Relaxed structures from a DFT study of SiMe4 adsorbed on chlorinated monoclinic HfO2(-111), with 2.3 terminal Cl and 6.9 bridging Cl per nm²

They can include metastable forms and reference structures, such as a clean host or a free molecule. Learned potentials proposed many of the starting structures, and made any amorphous part.

A slab (C4Cl24H12Hf36O60Si), relaxed in r2SCAN+rVV10 with the first 42 atoms held:
137
Lattice="11.8704 0 0 -4.9449 11.0328 0 0 0 32" pbc="T T F"
Cl 4.511 2.11 5
Cl -1.092 5.788 5.001
Cl 5.171 9.465 5
Cl -0.351 2.509 5.469
Cl 5.913 6.187 5.468
Cl 0.31 9.863 5.469
Cl 7.944 3.608 5.684
Cl 2.34 7.286 5.684
Cl -3.265 10.963 5.684
Cl 7.888 0.628 5.99
Cl 2.283 4.305 5.99
Cl -3.322 7.982 5.99
O 10.39 0.469 7.192
Hf 9.594 2.335 7.177
O 4.785 4.146 7.191
Hf 3.989 6.012 7.177
O -0.821 7.824 7.192
Hf -1.616 9.69 7.177
Hf 3.752 2.41 7.281
Hf -1.853 6.087 7.281
Hf 4.412 9.765 7.281
O 4.139 0.48 7.472
O -1.466 4.158 7.473
O 4.799 7.835 7.473
Hf 6.124 0.074 7.667
Hf 0.519 3.752 7.667
Hf 6.784 7.429 7.666
O 1.78 2.051 7.759
O 8.045 5.729 7.76
O 2.44 9.406 7.759
Hf 0.452 0.42 7.875
Hf 6.717 4.098 7.874
Hf 1.112 7.775 7.874
O 5.896 2.092 8.122
O 0.29 5.77 8.122
O 6.556 9.447 8.122
O -0.585 2.196 8.509
O 5.681 5.873 8.509
O 0.076 9.551 8.509
O 8.383 2.891 8.671
O 2.777 6.569 8.671
O -2.828 10.246 8.671
O 3.76 2.921 9.389
O -1.846 6.598 9.389
O 4.419 10.276 9.388
O 6.624 0.19 9.748
O 1.019 3.868 9.747
O 7.283 7.545 9.747
O 0.229 0.289 9.985
O 6.495 3.966 9.986
O 0.89 7.644 9.986
Hf 5.439 2.032 10.284
Hf -0.168 5.71 10.284
Hf 6.098 9.387 10.284
O 4.192 0.409 10.45
O -1.413 4.087 10.452
O 4.852 7.764 10.452
Hf -0.273 2.315 10.622
Hf 5.993 5.993 10.623
Hf 0.387 9.671 10.623
Hf 8.527 3.477 10.667
Hf 2.922 7.154 10.667
Hf -2.683 10.832 10.667
O 9.672 1.691 10.827
O 4.067 5.368 10.828
O -1.538 9.047 10.828
Hf 8.429 0.062 10.982
Hf 2.823 3.739 10.981
Hf -2.781 7.417 10.982
O 1.755 1.819 11.295
O 8.02 5.497 11.296
O 2.414 9.175 11.295
O 7.238 1.909 11.517
O 1.633 5.585 11.518
O -3.972 9.264 11.515
O 4.496 2.841 11.885
O -1.108 6.523 11.883
O 5.156 10.198 11.883
O -0.121 2.903 12.641
O 6.143 6.582 12.643
O 0.536 10.261 12.643
O 8.845 3.585 12.749
O 3.239 7.261 12.751
O -2.365 10.941 12.751
O 7.974 0.001 13.146
O 2.371 3.676 13.145
O -3.236 7.356 13.146
Hf 1.546 1.675 13.412
Hf 7.813 5.355 13.413
Hf 2.207 9.033 13.41
O 0.205 0.057 13.504
O 6.473 3.736 13.507
O 0.869 7.412 13.509
Hf 7.732 2.023 13.574
Hf 2.127 5.698 13.572
Hf -3.479 9.377 13.573
O 9.718 1.622 13.805
O 4.112 5.299 13.807
O -1.493 8.977 13.805
Hf 4.499 3.367 13.987
Hf -1.104 7.048 13.992
Hf 5.158 10.724 13.99
O 3.461 1.627 14.122
Hf -1.353 3.444 14.134
O -2.139 5.307 14.109
Hf 4.911 7.12 14.136
O 4.123 8.983 14.111
Hf -0.694 10.797 14.14
Cl 5.983 1.473 15.27
Cl 0.381 5.144 15.267
Cl 6.639 8.821 15.266
Cl 0.31 2.165 15.606
Cl 6.576 5.841 15.609
Cl 0.977 9.523 15.603
Cl 8.596 3.265 15.802
Cl 2.987 6.938 15.812
Cl -2.638 10.603 15.797
Cl 3.759 3.678 16.281
Cl -1.821 7.344 16.287
Cl 4.426 11.023 16.285
H 3.982 1.134 17.69
H 6.298 3.189 17.91
H 0.144 10.846 18.116
H 7.388 1.845 18.278
C 4.417 0.574 18.522
C 6.706 2.577 18.719
H 3.601 0.054 19.03
H 7.298 3.234 19.361
H 3.698 3.6 19.488
Si 5.328 1.74 19.673
C 4.135 3.032 20.313
H 6.755 0.011 20.744
H 3.315 2.575 20.873
H 4.634 3.741 20.978
C 6.052 0.768 21.099
H 5.272 0.256 21.667
H 6.591 1.42 21.792

A slab (C4Cl24H12Hf36O60Si), relaxed in r2SCAN+rVV10 with the first 42 atoms held:
137
Lattice="11.8704 0 0 -4.9449 11.0328 0 0 0 32" pbc="T T F"
Cl 4.511 2.11 5
Cl -1.092 5.788 5.001
Cl 5.171 9.465 5
Cl -0.351 2.509 5.469
Cl 5.913 6.187 5.468
Cl 0.31 9.863 5.469
Cl 7.944 3.608 5.684
Cl 2.34 7.286 5.684
Cl -3.265 10.963 5.684
Cl 7.888 0.628 5.99
Cl 2.283 4.305 5.99
Cl -3.322 7.982 5.99
O 10.39 0.469 7.192
Hf 9.594 2.335 7.177
O 4.785 4.146 7.191
Hf 3.989 6.012 7.177
O -0.821 7.824 7.192
Hf -1.616 9.69 7.177
Hf 3.752 2.41 7.281
Hf -1.853 6.087 7.281
Hf 4.412 9.765 7.281
O 4.139 0.48 7.472
O -1.466 4.158 7.473
O 4.799 7.835 7.473
Hf 6.124 0.074 7.667
Hf 0.519 3.752 7.667
Hf 6.784 7.429 7.666
O 1.78 2.051 7.759
O 8.045 5.729 7.76
O 2.44 9.406 7.759
Hf 0.452 0.42 7.875
Hf 6.717 4.098 7.874
Hf 1.112 7.775 7.874
O 5.896 2.092 8.122
O 0.29 5.77 8.122
O 6.556 9.447 8.122
O -0.585 2.196 8.509
O 5.681 5.873 8.509
O 0.076 9.551 8.509
O 8.383 2.891 8.671
O 2.777 6.569 8.671
O -2.828 10.246 8.671
O 3.76 2.922 9.389
O -1.846 6.599 9.389
O 4.42 10.276 9.387
O 6.624 0.19 9.748
O 1.019 3.868 9.748
O 7.284 7.545 9.747
O 0.229 0.289 9.986
O 6.495 3.967 9.985
O 0.889 7.644 9.986
Hf 5.439 2.032 10.283
Hf -0.167 5.71 10.284
Hf 6.099 9.387 10.283
O 4.192 0.409 10.45
O -1.413 4.087 10.45
O 4.851 7.764 10.451
Hf -0.273 2.315 10.623
Hf 5.992 5.993 10.623
Hf 0.387 9.67 10.623
Hf 8.528 3.478 10.666
Hf 2.922 7.154 10.668
Hf -2.683 10.833 10.667
O 9.672 1.692 10.829
O 4.067 5.368 10.829
O -1.538 9.047 10.829
Hf 8.43 0.061 10.98
Hf 2.823 3.739 10.982
Hf -2.781 7.417 10.982
O 1.755 1.82 11.296
O 8.02 5.498 11.296
O 2.414 9.174 11.296
O 7.239 1.91 11.515
O 1.633 5.585 11.518
O -3.972 9.264 11.514
O 4.497 2.842 11.885
O -1.109 6.52 11.885
O 5.156 10.197 11.882
O -0.122 2.907 12.642
O 6.141 6.582 12.643
O 0.536 10.261 12.643
O 8.847 3.589 12.749
O -2.365 10.941 12.749
O 3.239 7.261 12.752
O 7.976 0.001 13.144
O 2.371 3.677 13.147
O -3.235 7.357 13.146
Hf 1.547 1.676 13.414
Hf 7.813 5.357 13.412
Hf 2.207 9.033 13.412
O 0.204 0.058 13.501
O 6.474 3.739 13.504
O 0.868 7.412 13.509
Hf 7.734 2.024 13.566
Hf 2.126 5.699 13.573
Hf -3.48 9.379 13.57
O 9.717 1.624 13.806
O 4.11 5.298 13.814
O -1.495 8.978 13.809
Hf 4.502 3.367 13.988
Hf -1.105 7.048 13.994
Hf 5.158 10.725 13.991
O 3.464 1.627 14.118
Hf -1.353 3.445 14.136
O -2.143 5.309 14.12
Hf 4.911 7.121 14.137
O 4.122 8.984 14.114
Hf -0.693 10.797 14.139
Cl 5.991 1.47 15.255
Cl 0.381 5.144 15.269
Cl 6.642 8.82 15.264
Cl 0.305 2.165 15.603
Cl 6.577 5.843 15.608
Cl 0.979 9.527 15.604
Cl 8.591 3.259 15.809
Cl 2.986 6.936 15.814
Cl -2.643 10.617 15.793
Cl 3.784 3.658 16.292
Cl -1.814 7.353 16.293
Cl 4.444 11.021 16.287
H 4.56 0.893 17.608
H 1.843 2.065 18.141
H -0.807 10.316 18.218
C 4.52 0.267 18.504
H 1.258 0.492 18.69
H 5.543 0.139 18.867
C 1.741 1.417 19.015
H 4.309 3.383 19.399
H 1.069 1.912 19.72
Si 3.422 1.099 19.777
C 4.193 2.731 20.268
H 5.182 2.588 20.711
H 3.577 3.26 21
H -2.145 10.064 21.008
C -1.697 11.023 21.276
H -0.725 10.818 21.732
H 2.616 0.45 22.038

A slab (C4Cl24H12Hf36O60Si), relaxed in r2SCAN+rVV10 with the first 42 atoms held:
137
Lattice="11.8704 0 0 -4.9449 11.0328 0 0 0 32" pbc="T T F"
Cl 4.511 2.11 5
Cl -1.092 5.788 5.001
Cl 5.171 9.465 5
Cl -0.351 2.509 5.469
Cl 5.913 6.187 5.468
Cl 0.31 9.863 5.469
Cl 7.944 3.608 5.684
Cl 2.34 7.286 5.684
Cl -3.265 10.963 5.684
Cl 7.888 0.628 5.99
Cl 2.283 4.305 5.99
Cl -3.322 7.982 5.99
O 10.39 0.469 7.192
Hf 9.594 2.335 7.177
O 4.785 4.146 7.191
Hf 3.989 6.012 7.177
O -0.821 7.824 7.192
Hf -1.616 9.69 7.177
Hf 3.752 2.41 7.281
Hf -1.853 6.087 7.281
Hf 4.412 9.765 7.281
O 4.139 0.48 7.472
O -1.466 4.158 7.473
O 4.799 7.835 7.473
Hf 6.124 0.074 7.667
Hf 0.519 3.752 7.667
Hf 6.784 7.429 7.666
O 1.78 2.051 7.759
O 8.045 5.729 7.76
O 2.44 9.406 7.759
Hf 0.452 0.42 7.875
Hf 6.717 4.098 7.874
Hf 1.112 7.775 7.874
O 5.896 2.092 8.122
O 0.29 5.77 8.122
O 6.556 9.447 8.122
O -0.585 2.196 8.509
O 5.681 5.873 8.509
O 0.076 9.551 8.509
O 8.383 2.891 8.671
O 2.777 6.569 8.671
O -2.828 10.246 8.671
O 3.76 2.921 9.388
O -1.846 6.599 9.388
O 4.42 10.276 9.389
O 6.624 0.19 9.748
O 1.018 3.867 9.747
O 7.284 7.545 9.748
O 0.229 0.289 9.986
O 6.495 3.966 9.986
O 0.889 7.644 9.985
Hf 5.438 2.032 10.284
Hf -0.167 5.71 10.283
Hf 6.098 9.387 10.284
O 4.191 0.409 10.451
O -1.414 4.087 10.451
O 4.852 7.764 10.451
Hf -0.273 2.315 10.622
Hf 5.992 5.993 10.623
Hf 0.387 9.67 10.623
Hf 8.527 3.477 10.668
Hf 2.922 7.154 10.667
Hf -2.683 10.832 10.667
O 9.671 1.691 10.828
O 4.067 5.368 10.828
O -1.538 9.046 10.829
Hf 8.428 0.062 10.981
Hf 2.824 3.739 10.982
Hf -2.782 7.416 10.981
O 1.754 1.819 11.296
O 8.019 5.497 11.297
O 2.415 9.175 11.295
O 7.238 1.908 11.518
O 1.633 5.585 11.514
O -3.972 9.263 11.517
O 4.497 2.842 11.884
O -1.11 6.519 11.882
O 5.156 10.198 11.884
O -0.122 2.905 12.642
O 6.142 6.584 12.643
O 0.537 10.259 12.643
O 3.239 7.263 12.749
O 8.843 3.587 12.752
O -2.367 10.941 12.751
O 7.974 -0.001 13.145
O 2.37 3.677 13.145
O -3.236 7.356 13.148
Hf 1.546 1.678 13.412
Hf 7.811 5.355 13.414
Hf 2.207 9.031 13.413
O 0.207 0.057 13.508
O 6.472 3.735 13.51
O 0.866 7.413 13.503
Hf 7.731 2.021 13.573
Hf 2.126 5.699 13.57
Hf -3.479 9.378 13.572
O 9.716 1.623 13.802
O 4.111 5.298 13.805
O -1.495 8.977 13.807
Hf 4.499 3.368 13.992
Hf -1.104 7.047 13.988
Hf 5.158 10.725 13.989
O 3.461 1.628 14.117
Hf -1.355 3.443 14.136
O -2.143 5.307 14.115
Hf 4.91 7.118 14.137
O 4.125 8.982 14.116
Hf -0.694 10.798 14.137
Cl 5.983 1.468 15.267
Cl 0.379 5.135 15.261
Cl 6.644 8.827 15.271
Cl 0.306 2.158 15.608
Cl 6.573 5.848 15.61
Cl 0.974 9.523 15.606
Cl 8.589 3.263 15.81
Cl 2.967 6.93 15.796
Cl -2.615 10.61 15.814
Cl 9.356 0 16.273
Cl 3.781 3.669 16.288
Cl -1.794 7.343 16.289
H 4.824 8.299 17.611
H 7.044 10.391 17.92
H 7.78 7.362 18.021
C 4.708 8.239 18.696
H 4.376 7.226 18.941
H 3.907 8.932 18.963
C 6.9 10.355 19.003
C 7.599 7.378 19.099
H 11.118 0.098 19.257
H 7.279 6.375 19.394
H -4.019 10.621 19.472
H -3.31 7.575 19.581
Si 6.318 8.662 19.556
C 6.054 8.66 21.41
H 5.306 9.399 21.706
H 5.709 7.683 21.758
H 6.979 8.893 21.943

A slab (C4Cl24H12Hf36O60Si), relaxed in r2SCAN+rVV10 with the first 42 atoms held:
137
Lattice="11.8704 0 0 -4.9449 11.0328 0 0 0 32" pbc="T T F"
Cl 4.511 2.11 5
Cl -1.092 5.788 5.001
Cl 5.171 9.465 5
Cl -0.351 2.509 5.469
Cl 5.913 6.187 5.468
Cl 0.31 9.863 5.469
Cl 7.944 3.608 5.684
Cl 2.34 7.286 5.684
Cl -3.265 10.963 5.684
Cl 7.888 0.628 5.99
Cl 2.283 4.305 5.99
Cl -3.322 7.982 5.99
O 10.39 0.469 7.192
Hf 9.594 2.335 7.177
O 4.785 4.146 7.191
Hf 3.989 6.012 7.177
O -0.821 7.824 7.192
Hf -1.616 9.69 7.177
Hf 3.752 2.41 7.281
Hf -1.853 6.087 7.281
Hf 4.412 9.765 7.281
O 4.139 0.48 7.472
O -1.466 4.158 7.473
O 4.799 7.835 7.473
Hf 6.124 0.074 7.667
Hf 0.519 3.752 7.667
Hf 6.784 7.429 7.666
O 1.78 2.051 7.759
O 8.045 5.729 7.76
O 2.44 9.406 7.759
Hf 0.452 0.42 7.875
Hf 6.717 4.098 7.874
Hf 1.112 7.775 7.874
O 5.896 2.092 8.122
O 0.29 5.77 8.122
O 6.556 9.447 8.122
O -0.585 2.196 8.509
O 5.681 5.873 8.509
O 0.076 9.551 8.509
O 8.383 2.891 8.671
O 2.777 6.569 8.671
O -2.828 10.246 8.671
O 3.76 2.922 9.389
O -1.845 6.599 9.389
O 4.42 10.277 9.388
O 6.624 0.191 9.747
O 1.019 3.868 9.748
O 7.284 7.545 9.748
O 0.23 0.29 9.986
O 6.495 3.967 9.985
O 0.889 7.644 9.986
Hf 5.438 2.033 10.284
Hf -0.166 5.71 10.284
Hf 6.099 9.388 10.284
O 4.191 0.41 10.449
O -1.413 4.088 10.451
O 4.852 7.765 10.451
Hf -0.272 2.316 10.623
Hf 5.993 5.993 10.623
Hf 0.388 9.67 10.621
Hf 8.528 3.478 10.667
Hf 2.923 7.154 10.667
Hf -2.683 10.832 10.667
O 9.672 1.693 10.829
O 4.068 5.369 10.829
O -1.538 9.047 10.828
Hf 8.43 0.063 10.98
Hf 2.825 3.739 10.983
Hf -2.781 7.418 10.981
O 1.754 1.82 11.297
O 8.02 5.498 11.296
O 2.416 9.175 11.292
O 7.239 1.91 11.515
O 1.633 5.585 11.518
O -3.972 9.264 11.518
O 4.497 2.842 11.885
O -1.108 6.521 11.884
O 5.158 10.2 11.883
O -0.123 2.905 12.644
O 6.143 6.584 12.643
O 0.537 10.262 12.637
O 8.847 3.588 12.751
O 3.24 7.262 12.75
O -2.366 10.941 12.751
O 7.977 0.002 13.142
O 2.37 3.679 13.148
O -3.234 7.357 13.146
Hf 1.546 1.678 13.413
Hf 7.813 5.356 13.413
Hf 2.209 9.033 13.407
O 0.207 0.058 13.509
O 6.474 3.74 13.505
O 0.868 7.413 13.507
Hf 7.732 2.024 13.568
Hf 2.127 5.7 13.574
Hf -3.479 9.378 13.573
O 9.716 1.623 13.811
O 4.112 5.3 13.81
O -1.493 8.979 13.811
Hf 4.501 3.369 13.994
Hf -1.104 7.048 13.99
Hf 5.159 10.725 13.991
O 3.462 1.629 14.116
Hf -1.354 3.444 14.139
O -2.141 5.308 14.118
Hf 4.912 7.12 14.138
O 4.125 8.983 14.11
Hf -0.691 10.8 14.132
Cl 5.986 1.472 15.255
Cl 0.38 5.147 15.27
Cl 6.644 8.826 15.27
Cl 0.312 2.167 15.609
Cl 6.58 5.847 15.608
Cl 0.985 9.53 15.591
Cl 8.59 3.26 15.812
Cl 2.986 6.939 15.812
Cl -2.623 10.614 15.81
Cl 3.786 3.661 16.29
Cl -1.826 7.348 16.289
Cl 4.427 11.017 16.286
H 4.547 0.247 17.622
H 0.487 8.094 18.083
H 6.17 0.602 18.235
C 5.135 0.407 18.529
H 2.012 8.762 18.681
H -2.177 9.228 18.92
H 4.746 1.31 19.006
C 0.991 8.494 18.966
H 1.053 7.686 19.7
Si 0.065 9.96 19.678
C -1.741 9.512 19.882
H -2.32 10.351 20.277
H -1.872 8.668 20.563
H 1.869 10.692 21.221
C 0.816 10.419 21.33
H 5.244 0.237 21.779
H 0.763 9.588 22.036
